Relaxed structures from a DFT study of these cases:
- an inhibitor layer of acetic acid (bound by AcOH → C2H3O2* + ½ H2) on bare W(110)
- a full inhibitor layer of acetic acid (bound by AcOH → C2H3O2* + ½ H2) on bare W(110)

They can include metastable forms and reference structures, such as a clean host or a free molecule. Learned potentials proposed many of the starting structures, and made any amorphous part.

A slab (W84), relaxed in r2SCAN+rVV10 with the first 42 atoms held:
84
Lattice="12.9382 0 0 -5.9863 11.47 0 0 0 25" pbc="T T F"
W 3.862 0.273 6
W 11.586 0.819 6
W 6.373 1.365 6
W 1.159 1.912 6
W 8.883 2.458 6
W 3.669 3.004 6
W -1.545 3.55 6
W 6.179 4.096 6
W 0.965 4.643 6
W 8.69 5.189 6
W 3.476 5.735 6
W -1.738 6.281 6
W 5.986 6.827 6
W 0.772 7.374 6
W 8.497 7.92 6
W 3.283 8.466 6
W -1.931 9.012 6
W 5.793 9.558 6
W 0.579 10.104 6
W -4.635 10.651 6
W 3.09 11.197 6
W 0 0 8.235
W 7.724 0.546 8.235
W 2.51 1.092 8.235
W 10.235 1.639 8.235
W 5.021 2.185 8.235
W -0.193 2.731 8.235
W 7.531 3.277 8.235
W 2.317 3.823 8.235
W 10.042 4.37 8.235
W 4.828 4.916 8.235
W -0.386 5.462 8.235
W 7.338 6.008 8.235
W 2.124 6.554 8.235
W -3.09 7.101 8.235
W 4.635 7.647 8.235
W -0.579 8.193 8.235
W 7.145 8.739 8.235
W 1.931 9.285 8.235
W -3.283 9.832 8.235
W 4.441 10.378 8.235
W -0.772 10.924 8.235
W 3.862 0.273 10.473
W 11.587 0.819 10.473
W 6.372 1.365 10.473
W 1.159 1.912 10.473
W 8.883 2.458 10.473
W 3.669 3.004 10.473
W -1.545 3.55 10.473
W 6.179 4.097 10.473
W 0.966 4.642 10.472
W 8.69 5.189 10.473
W 3.476 5.735 10.473
W -1.738 6.281 10.473
W 5.986 6.828 10.472
W 0.773 7.374 10.473
W 8.497 7.92 10.473
W 3.283 8.466 10.473
W -1.931 9.012 10.473
W 5.793 9.558 10.473
W 0.58 10.105 10.473
W -4.635 10.651 10.473
W 3.09 11.197 10.473
W 0 0 12.635
W 7.725 0.547 12.637
W 2.511 1.092 12.636
W 10.235 1.639 12.636
W 5.021 2.185 12.636
W -0.192 2.731 12.636
W 7.532 3.277 12.635
W 2.318 3.822 12.636
W 10.042 4.37 12.636
W 4.828 4.916 12.636
W -0.387 5.462 12.636
W 7.339 6.008 12.636
W 2.124 6.554 12.636
W -3.09 7.1 12.636
W 4.634 7.648 12.636
W -0.58 8.193 12.635
W 7.144 8.739 12.636
W 1.931 9.285 12.636
W -3.283 9.831 12.636
W 4.441 10.378 12.636
W -0.773 10.924 12.637
